Relaxed surfaces of MgO (P63/mmc)

Miller indices refer to the conventional cell with roughly a = 3.0 Å, c = 24.5 Å. A slab's termination, or an adsorbate's site, needn't be the most stable one. Unless it was free, the lattice is the bulk crystal's, which may come from another functional.

A (21-30) slab with H2O added as an adsorbate (H2Mg80O81), relaxed in r2SCAN with the first 113 atoms held:
163
Lattice="7.8376 0 0 0 24.5308 0 0 0 24.3397" pbc="T T F"
O 2.037 18.398 6.028
Mg 3.445 17.017 6.405
Mg 3.445 19.78 6.405
O 5.043 15.772 6.598
O 5.043 21.024 6.598
Mg 6.644 14.553 6.991
O 6.994 18.398 7.013
Mg 6.644 22.243 6.991
O 0.503 13.346 7.228
Mg 0.714 17.177 7.204
Mg 0.714 19.619 7.204
O 0.503 23.45 7.228
O 2.29 15.918 7.561
O 2.29 20.878 7.561
Mg 2.147 0.126 7.651
Mg 2.147 12.14 7.651
O 4.089 18.398 7.799
O 3.839 1.312 7.874
O 3.839 10.953 7.874
Mg 3.979 14.734 7.925
Mg 3.979 22.062 7.925
Mg 5.746 17.13 8.014
Mg 5.746 19.666 8.014
O 5.601 13.467 8.244
O 5.601 23.33 8.244
Mg 5.501 2.515 8.289
Mg 5.501 9.751 8.289
O 7.34 15.879 8.423
O 7.34 20.917 8.423
O 7.234 3.756 8.541
O 7.234 8.51 8.541
Mg 7.299 12.306 8.572
Mg 7.299 24.49 8.572
Mg 1.146 14.675 8.703
Mg 1.146 22.121 8.703
O 1.108 1.235 8.88
O 1.108 11.031 8.88
O 1.206 18.398 8.894
Mg 1.082 4.825 8.986
Mg 1.082 7.44 8.986
Mg 2.799 2.43 9.142
O 2.799 6.133 9.142
Mg 2.799 9.835 9.142
O 2.799 13.481 9.142
Mg 2.799 17.124 9.142
Mg 2.799 19.673 9.142
O 2.799 23.316 9.142
Mg 4.479 0 9.465
O 4.479 3.646 9.465
O 4.479 8.62 9.465
Mg 4.479 12.265 9.465
O 4.479 15.911 9.465
O 4.479 20.885 9.465
O 6.158 1.215 9.789
Mg 6.158 4.858 9.789
Mg 6.158 7.407 9.789
O 6.158 11.05 9.789
Mg 6.158 14.696 9.789
O 6.158 18.398 9.789
Mg 6.158 22.101 9.789
Mg 0 2.43 10.112
O 0 6.133 10.112
Mg 0 9.835 10.112
O 0 13.481 10.112
Mg 0 17.124 10.112
Mg 0 19.673 10.112
O 0 23.316 10.112
Mg 1.679 0 10.435
O 1.679 3.646 10.435
O 1.679 8.62 10.435
Mg 1.679 12.265 10.435
O 1.679 15.911 10.435
O 1.679 20.885 10.435
O 3.359 1.215 10.758
Mg 3.359 4.858 10.758
Mg 3.359 7.407 10.758
O 3.359 11.05 10.758
Mg 3.359 14.696 10.758
O 3.359 18.398 10.758
Mg 3.359 22.101 10.758
Mg 5.038 2.43 11.081
O 5.038 6.133 11.081
Mg 5.038 9.835 11.081
O 5.038 13.481 11.081
Mg 5.038 17.124 11.081
Mg 5.038 19.673 11.081
O 5.038 23.316 11.081
Mg 6.718 0 11.405
O 6.718 3.646 11.405
O 6.718 8.62 11.405
Mg 6.718 12.265 11.405
O 6.718 15.911 11.405
O 6.718 20.885 11.405
O 0.56 1.215 11.728
Mg 0.56 4.858 11.728
Mg 0.56 7.407 11.728
O 0.56 11.05 11.728
Mg 0.56 14.696 11.728
O 0.56 18.398 11.728
Mg 0.56 22.101 11.728
Mg 2.239 2.43 12.051
O 2.239 6.133 12.051
Mg 2.239 9.835 12.051
O 2.239 13.481 12.051
Mg 2.239 17.124 12.051
Mg 2.239 19.673 12.051
O 2.239 23.316 12.051
Mg 3.919 0 12.374
O 3.919 3.646 12.374
O 3.919 8.62 12.374
Mg 3.919 12.265 12.374
O 3.919 15.911 12.374
O 3.919 20.885 12.374
Mg 5.553 14.642 12.637
Mg 5.554 22.155 12.636
Mg 5.552 4.841 12.666
Mg 5.552 7.424 12.666
O 5.586 1.199 12.767
O 5.586 11.066 12.767
O 7.17 6.133 12.934
O 7.277 13.491 12.948
Mg 7.39 17.058 12.881
O 5.869 18.399 12.884
Mg 7.391 19.739 12.881
O 7.277 23.305 12.948
Mg 7.244 2.406 13.151
Mg 7.244 9.859 13.151
Mg 1.094 0.038 13.269
Mg 1.094 12.227 13.269
O 1.172 15.969 13.3
O 1.174 20.827 13.3
O 1.05 3.613 13.415
O 1.05 8.653 13.415
H 4.319 18.398 13.364
Mg 2.888 14.783 13.546
O 3.278 18.398 13.488
Mg 2.889 22.016 13.546
O 2.788 1.205 13.593
O 2.788 11.061 13.593
Mg 2.633 4.866 13.838
Mg 2.633 7.399 13.838
Mg 4.41 2.463 13.928
Mg 4.41 9.802 13.928
O 4.285 6.133 14.041
O 4.543 13.575 13.963
O 4.543 23.22 13.963
Mg 6.248 12.402 14.203
Mg 6.248 24.393 14.203
O 6.092 3.656 14.271
O 6.092 8.61 14.271
H 3.084 18.419 14.427
O 0.06 1.075 14.622
Mg 7.658 4.916 14.619
Mg 7.658 7.349 14.619
O 0.06 11.19 14.622
O 1.381 6.133 14.822
Mg 1.745 2.286 14.851
Mg 1.745 9.979 14.851
O 3.344 3.507 15.245
O 3.344 8.758 15.245
Mg 4.943 4.755 15.429
Mg 4.943 7.51 15.428
O 6.347 6.133 15.808

A (21-30) slab with H2O added as an adsorbate (H2Mg80O81), relaxed in r2SCAN with the first 113 atoms held:
163
Lattice="7.8376 0 0 0 24.5308 0 0 0 24.3397" pbc="T T F"
O 2.037 18.398 6.028
Mg 3.445 17.017 6.405
Mg 3.445 19.78 6.405
O 5.043 15.772 6.598
O 5.043 21.024 6.598
Mg 6.644 14.553 6.991
O 6.994 18.398 7.013
Mg 6.644 22.243 6.991
O 0.503 13.346 7.228
Mg 0.714 17.177 7.204
Mg 0.714 19.619 7.204
O 0.503 23.45 7.228
O 2.29 15.918 7.561
O 2.29 20.878 7.561
Mg 2.147 0.126 7.651
Mg 2.147 12.14 7.651
O 4.089 18.398 7.799
O 3.839 1.312 7.874
O 3.839 10.953 7.874
Mg 3.979 14.734 7.925
Mg 3.979 22.062 7.925
Mg 5.746 17.13 8.014
Mg 5.746 19.666 8.014
O 5.601 13.467 8.244
O 5.601 23.33 8.244
Mg 5.501 2.515 8.289
Mg 5.501 9.751 8.289
O 7.34 15.879 8.423
O 7.34 20.917 8.423
O 7.234 3.756 8.541
O 7.234 8.51 8.541
Mg 7.299 12.306 8.572
Mg 7.299 24.49 8.572
Mg 1.146 14.675 8.703
Mg 1.146 22.121 8.703
O 1.108 1.235 8.88
O 1.108 11.031 8.88
O 1.206 18.398 8.894
Mg 1.082 4.825 8.986
Mg 1.082 7.44 8.986
Mg 2.799 2.43 9.142
O 2.799 6.133 9.142
Mg 2.799 9.835 9.142
O 2.799 13.481 9.142
Mg 2.799 17.124 9.142
Mg 2.799 19.673 9.142
O 2.799 23.316 9.142
Mg 4.479 0 9.465
O 4.479 3.646 9.465
O 4.479 8.62 9.465
Mg 4.479 12.265 9.465
O 4.479 15.911 9.465
O 4.479 20.885 9.465
O 6.158 1.215 9.789
Mg 6.158 4.858 9.789
Mg 6.158 7.407 9.789
O 6.158 11.05 9.789
Mg 6.158 14.696 9.789
O 6.158 18.398 9.789
Mg 6.158 22.101 9.789
Mg 0 2.43 10.112
O 0 6.133 10.112
Mg 0 9.835 10.112
O 0 13.481 10.112
Mg 0 17.124 10.112
Mg 0 19.673 10.112
O 0 23.316 10.112
Mg 1.679 0 10.435
O 1.679 3.646 10.435
O 1.679 8.62 10.435
Mg 1.679 12.265 10.435
O 1.679 15.911 10.435
O 1.679 20.885 10.435
O 3.359 1.215 10.758
Mg 3.359 4.858 10.758
Mg 3.359 7.407 10.758
O 3.359 11.05 10.758
Mg 3.359 14.696 10.758
O 3.359 18.398 10.758
Mg 3.359 22.101 10.758
Mg 5.038 2.43 11.081
O 5.038 6.133 11.081
Mg 5.038 9.835 11.081
O 5.038 13.481 11.081
Mg 5.038 17.124 11.081
Mg 5.038 19.673 11.081
O 5.038 23.316 11.081
Mg 6.718 0 11.405
O 6.718 3.646 11.405
O 6.718 8.62 11.405
Mg 6.718 12.265 11.405
O 6.718 15.911 11.405
O 6.718 20.885 11.405
O 0.56 1.215 11.728
Mg 0.56 4.858 11.728
Mg 0.56 7.407 11.728
O 0.56 11.05 11.728
Mg 0.56 14.696 11.728
O 0.56 18.398 11.728
Mg 0.56 22.101 11.728
Mg 2.239 2.43 12.051
O 2.239 6.133 12.051
Mg 2.239 9.835 12.051
O 2.239 13.481 12.051
Mg 2.239 17.124 12.051
Mg 2.239 19.673 12.051
O 2.239 23.316 12.051
Mg 3.919 0 12.374
O 3.919 3.646 12.374
O 3.919 8.62 12.374
Mg 3.919 12.265 12.374
O 3.919 15.911 12.374
O 3.919 20.885 12.374
Mg 5.567 14.63 12.637
Mg 5.555 4.831 12.664
Mg 5.547 7.413 12.67
O 5.59 1.22 12.76
O 5.588 11.078 12.766
O 5.897 18.305 12.804
Mg 5.604 22.044 12.835
O 7.17 6.14 12.933
Mg 7.47 17.05 12.874
O 7.284 13.508 12.953
Mg 7.423 19.918 13.042
O 7.307 23.322 12.959
Mg 7.247 2.404 13.15
Mg 7.243 9.849 13.151
Mg 1.095 0.037 13.272
Mg 1.098 12.215 13.27
O 1.223 15.995 13.316
O 1.296 20.814 13.313
O 1.049 3.626 13.413
O 1.052 8.661 13.413
H 5.365 18.653 13.533
O 2.783 1.221 13.589
O 2.789 11.069 13.594
Mg 2.906 14.76 13.559
Mg 2.929 22.041 13.561
Mg 2.637 4.861 13.837
Mg 2.631 7.393 13.839
Mg 4.408 2.458 13.928
Mg 4.411 9.796 13.928
O 4.285 6.142 14.04
O 4.549 13.585 13.961
O 4.52 23.29 13.965
Mg 6.256 12.395 14.207
Mg 6.242 24.408 14.188
O 6.094 3.665 14.271
O 6.089 8.616 14.272
O 6.132 20.616 14.276
O 0.062 1.095 14.624
Mg 7.664 4.91 14.615
Mg 7.653 7.342 14.624
O 0.059 11.197 14.62
O 1.381 6.139 14.821
Mg 1.743 2.287 14.85
Mg 1.748 9.973 14.852
H 6.399 21.03 15.096
O 3.346 3.516 15.245
O 3.343 8.764 15.245
Mg 4.945 4.755 15.427
Mg 4.941 7.51 15.431
O 6.348 6.141 15.808
